Relaxed structures: Pnma TiSi(001) on F-43m AlAs(110)

6 cells of TiSi(001) on 6 of AlAs(110), with [010] along [1-1-2]; the film is strained by +0.7% and −4.3% in the plane and +1.1% along its normal. The learned potential PET-MAD placed the film on the substrate, for up to three pairs of terminations. DFT then relaxed up to 6 Å on each side of the interface, with the rest of the substrate held and the rest of the film rigid, and the same atoms of each slab alone.

The interface (54 Al, 54 As, 60 Si and 60 Ti atoms), relaxed in r2SCAN+rVV10:
228
Lattice="4.0073 5.6672 0 -16.0292 11.3344 0 0 0 43.2" pbc="T T F"
As -2.008 4.08 7.023
As 2 4.08 7.023
As -10.022 9.747 7.023
As -6.015 9.747 7.023
As -2.008 9.747 7.023
As -10.022 15.415 7.023
Al -4.011 5.238 7.702
Al -0.003 5.238 7.702
Al -12.025 10.905 7.702
Al -8.018 10.905 7.702
Al -4.011 10.905 7.702
Al -12.025 16.573 7.702
Al -2.003 2.849 9.145
Al 2.004 2.849 9.145
Al -10.018 8.516 9.145
Al -6.01 8.516 9.145
Al -2.003 8.516 9.145
Al -10.018 14.183 9.145
As -0.001 1.425 9.258
As -8.015 7.093 9.258
As -4.008 7.093 9.258
As -0.001 7.093 9.258
As -12.023 12.76 9.258
As -8.015 12.76 9.258
As -2.003 4.222 11.222
As 2.005 4.222 11.222
As -10.017 9.889 11.222
As -6.01 9.889 11.222
As -2.003 9.889 11.222
As -10.017 15.556 11.222
Al -4.006 5.652 11.261
Al 0.001 5.652 11.261
Al -12.02 11.32 11.261
Al -8.013 11.32 11.261
Al -4.006 11.32 11.261
Al -12.02 16.987 11.261
As 0 1.417 13.244
Al -2.004 2.834 13.244
Al 2.004 2.834 13.244
As -8.015 7.084 13.244
As -4.007 7.084 13.244
As 0 7.084 13.244
Al -10.018 8.501 13.244
Al -6.011 8.501 13.244
Al -2.004 8.501 13.244
As -12.022 12.751 13.244
As -8.015 12.751 13.244
Al -10.018 14.168 13.244
Al 0 0 15.248
As -6.011 4.25 15.248
As -2.004 4.25 15.248
As 2.004 4.25 15.248
Al -8.015 5.667 15.248
Al -4.007 5.667 15.248
Al 0 5.667 15.248
As -14.026 9.918 15.248
As -10.018 9.918 15.248
As -6.011 9.918 15.248
Al -12.022 11.334 15.248
Al -8.015 11.334 15.248
As 0 1.417 17.252
Al -2.004 2.834 17.252
Al 2.004 2.834 17.252
As -8.015 7.084 17.252
As -4.007 7.084 17.252
As 0 7.084 17.252
Al -10.018 8.501 17.252
Al -6.011 8.501 17.252
Al -2.004 8.501 17.252
As -12.022 12.751 17.252
As -8.015 12.751 17.252
Al -10.018 14.168 17.252
As -2.081 4.212 19.238
Al -0.031 5.558 19.18
Al -7.968 5.656 19.235
As -13.941 10.049 19.16
As -6.008 9.984 19.228
Al -11.886 11.393 19.239
Al -12.068 16.91 19.189
As 1.977 4.149 19.279
Al -4.07 5.656 19.294
As -2.006 9.826 19.316
As -9.916 9.948 19.274
Al -7.979 11.459 19.351
Al -2.067 2.595 21.074
As -11.764 12.935 21.132
As -0.084 1.211 21.215
As -7.91 7.078 21.218
Al -5.937 8.521 21.165
Al -14.047 13.885 21.169
Al -9.845 14.47 21.215
As -0.024 6.791 21.262
Al -1.996 8.305 21.294
Al -9.848 8.608 21.332
As -4.058 7.003 21.369
As -7.912 12.979 21.375
As -2.487 4.059 23.009
Al -0.161 4.996 23.018
As -6.109 10.191 23.039
As -13.8 10.681 22.997
Al -3.819 11.107 23.076
Al -11.413 11.622 23.167
As -9.542 10.091 23.332
As -1.938 9.61 23.358
As 1.526 3.19 23.5
Al -4.547 5.996 23.664
Al -8.255 12.222 23.748
Al 0.026 1.093 23.78
Si -10.536 13.252 24.914
Si -1.732 2.782 24.994
Ti -0.315 8.238 25.039
Ti -7.737 9.168 25.02
Si -5.117 9.3 25.035
Si -12.595 10.194 25.029
Ti -13.097 12.885 25.042
Si -7.154 6.723 25.06
Ti -5.653 11.834 25.132
Ti -11.088 15.728 25.132
Ti -2.189 5.301 25.197
Si 0.24 5.81 25.236
Si -2.538 7.607 26.053
Si -9.963 8.483 26.052
Si -13.267 15.187 26.142
Si -4.505 4.762 26.167
Ti -3.027 10.08 26.22
Ti -10.465 10.95 26.188
Si -7.915 11.313 26.217
Ti 0.319 3.493 26.303
Ti 2.39 6.321 26.276
Ti -5.013 7.187 26.261
Si -15.196 12.312 26.26
Ti -8.434 13.741 26.275
Ti -2.53 3.338 27.488
Ti -7.905 7.087 27.526
Ti -5.924 9.93 27.498
Ti -13.244 10.895 27.506
Ti -11.219 13.689 27.478
Si -3.032 5.843 27.639
Ti -0.555 6.192 27.604
Si -1.058 8.657 27.614
Si -8.452 9.538 27.613
Si -6.39 12.42 27.629
Si -13.705 13.4 27.653
Si -11.733 16.172 27.659
Si -0.368 3.915 28.702
Si 1.652 6.756 28.684
Si -5.714 7.689 28.672
Si -3.716 10.519 28.671
Si -11.06 11.455 28.662
Si -9.062 14.294 28.681
Ti 0.153 1.441 28.824
Ti 2.138 4.28 28.829
Ti -5.207 5.214 28.803
Ti -3.207 8.059 28.809
Ti -10.576 8.973 28.811
Ti -8.56 11.799 28.799
Ti -0.353 8.154 30.048
Ti -7.705 9.091 30.046
Ti -5.697 11.924 30.044
Ti -2.356 5.316 30.052
Ti -13.035 12.867 30.062
Ti -11.032 15.703 30.06
Si -1.857 2.836 30.165
Si 0.147 5.669 30.165
Si -7.2 6.614 30.165
Si -5.196 9.447 30.165
Si -12.543 10.392 30.165
Si -10.539 13.226 30.165
Si -4.528 4.724 31.212
Si -2.524 7.558 31.212
Si -9.871 8.502 31.212
Si -7.867 11.336 31.212
Si -15.214 12.281 31.212
Si -13.21 15.114 31.212
Ti 0.33 3.419 31.313
Ti 2.333 6.252 31.313
Ti -5.014 7.197 31.313
Ti -3.01 10.031 31.313
Ti -10.357 10.975 31.313
Ti -8.353 13.809 31.313
Ti -2.549 3.327 32.58
Ti -0.546 6.16 32.58
Ti -7.892 7.105 32.58
Ti -5.889 9.938 32.58
Ti -13.235 10.883 32.58
Ti -11.232 13.716 32.58
Si -3.035 5.796 32.654
Si -1.032 8.63 32.654
Si -8.378 9.575 32.654
Si -6.375 12.408 32.654
Si -13.721 13.353 32.654
Si -11.718 16.186 32.654
Si -0.376 3.917 33.736
Si 1.628 6.75 33.736
Si -5.719 7.695 33.736
Si -3.715 10.528 33.736
Si -11.062 11.473 33.736
Si -9.058 14.306 33.736
Ti 0.122 1.435 33.801
Ti 2.126 4.269 33.801
Ti -5.221 5.213 33.801
Ti -3.217 8.047 33.801
Ti -10.564 8.992 33.801
Ti -8.56 11.825 33.801
Ti -2.356 5.314 35.041
Ti -0.352 8.148 35.041
Ti -7.699 9.093 35.041
Ti -5.695 11.926 35.041
Ti -13.042 12.871 35.041
Ti -11.038 15.704 35.041
Si -1.858 2.84 35.322
Si 0.146 5.674 35.322
Si -7.201 6.618 35.322
Si -5.197 9.452 35.322
Si -12.544 10.396 35.322
Si -10.54 13.23 35.322
Ti 0.493 3.302 36.15
Ti 2.497 6.136 36.15
Ti -4.85 7.08 36.15
Ti -2.846 9.914 36.15
Ti -10.193 10.858 36.15
Ti -8.189 13.692 36.15
Si -4.438 4.663 36.259
Si -2.435 7.496 36.259
Si -9.781 8.441 36.259
Si -7.778 11.274 36.259
Si -15.124 12.219 36.259
Si -13.121 15.053 36.259

The strained slab of Pnma TiSi(001) alone (60 Si and 60 Ti atoms), relaxed in r2SCAN+rVV10:
120
Lattice="4.0073 5.6672 0 -16.0292 11.3344 0 0 0 25.6" pbc="T T F"
Si -1.695 2.723 7.138
Si 0.309 5.557 7.138
Si -7.038 6.501 7.138
Si -5.035 9.335 7.138
Si -12.381 10.28 7.138
Si -10.378 13.113 7.138
Ti -2.112 5.143 7.294
Ti -0.108 7.976 7.294
Ti -7.455 8.921 7.294
Ti -5.451 11.755 7.294
Ti -12.798 12.699 7.293
Ti -10.794 15.533 7.293
Si -4.48 4.693 8.095
Si -2.476 7.526 8.095
Si -9.823 8.471 8.095
Si -7.82 11.304 8.095
Si -15.166 12.249 8.095
Si -13.163 15.082 8.095
Ti 0.337 3.412 8.455
Ti 2.341 6.245 8.455
Ti -5.006 7.19 8.455
Ti -3.002 10.023 8.455
Ti -10.349 10.968 8.455
Ti -8.345 13.802 8.455
Ti -2.506 3.297 9.636
Ti -0.503 6.13 9.636
Ti -7.849 7.075 9.636
Ti -5.846 9.909 9.636
Ti -13.192 10.853 9.636
Ti -11.189 13.687 9.636
Si -3.01 5.778 9.704
Si -1.006 8.612 9.704
Si -8.353 9.556 9.704
Si -6.349 12.39 9.704
Si -13.696 13.335 9.704
Si -11.692 16.168 9.704
Si -0.334 3.886 10.832
Si 1.67 6.72 10.832
Si -5.677 7.664 10.832
Si -3.674 10.498 10.832
Si -11.02 11.442 10.832
Si -9.017 14.276 10.832
Ti 0.176 1.4 10.875
Ti 2.18 4.234 10.875
Ti -5.167 5.178 10.875
Ti -3.163 8.012 10.875
Ti -10.51 8.957 10.875
Ti -8.507 11.79 10.875
Ti -2.33 5.297 12.159
Ti -0.326 8.131 12.159
Ti -7.673 9.075 12.159
Ti -5.669 11.909 12.159
Ti -13.016 12.854 12.159
Ti -11.013 15.687 12.159
Si -1.831 2.819 12.276
Si 0.172 5.653 12.276
Si -7.174 6.597 12.276
Si -5.171 9.431 12.276
Si -12.517 10.376 12.276
Si -10.514 13.209 12.276
Si -4.502 4.708 13.323
Si -2.499 7.542 13.323
Si -9.845 8.486 13.323
Si -7.842 11.32 13.323
Si -15.189 12.264 13.323
Si -13.185 15.098 13.323
Ti 0.355 3.403 13.425
Ti 2.359 6.236 13.425
Ti -4.988 7.181 13.425
Ti -2.984 10.014 13.425
Ti -10.331 10.959 13.425
Ti -8.328 13.792 13.425
Ti -2.524 3.31 14.692
Ti -0.52 6.144 14.692
Ti -7.867 7.088 14.692
Ti -5.863 9.922 14.692
Ti -13.21 10.867 14.692
Ti -11.206 13.7 14.692
Si -3.01 5.78 14.766
Si -1.006 8.614 14.766
Si -8.353 9.558 14.766
Si -6.349 12.392 14.766
Si -13.696 13.336 14.766
Si -11.692 16.17 14.766
Si -0.35 3.9 15.847
Si 1.653 6.734 15.847
Si -5.694 7.678 15.847
Si -3.69 10.512 15.847
Si -11.037 11.456 15.847
Si -9.033 14.29 15.847
Ti 0.148 1.419 15.913
Ti 2.151 4.253 15.913
Ti -5.195 5.197 15.913
Ti -3.192 8.031 15.913
Ti -10.538 8.975 15.913
Ti -8.535 11.809 15.913
Ti -2.33 5.298 17.153
Ti -0.327 8.132 17.153
Ti -7.674 9.076 17.153
Ti -5.67 11.91 17.153
Ti -13.017 12.854 17.153
Ti -11.013 15.688 17.153
Si -1.832 2.824 17.434
Si 0.171 5.657 17.434
Si -7.175 6.602 17.434
Si -5.172 9.435 17.434
Si -12.518 10.38 17.434
Si -10.515 13.214 17.434
Ti 0.519 3.286 18.262
Ti 2.523 6.119 18.262
Ti -4.824 7.064 18.262
Ti -2.82 9.898 18.262
Ti -10.167 10.842 18.262
Ti -8.164 13.676 18.262
Si -4.413 4.646 18.37
Si -2.409 7.48 18.37
Si -9.756 8.425 18.37
Si -7.752 11.258 18.37
Si -15.099 12.203 18.37
Si -13.095 15.036 18.37
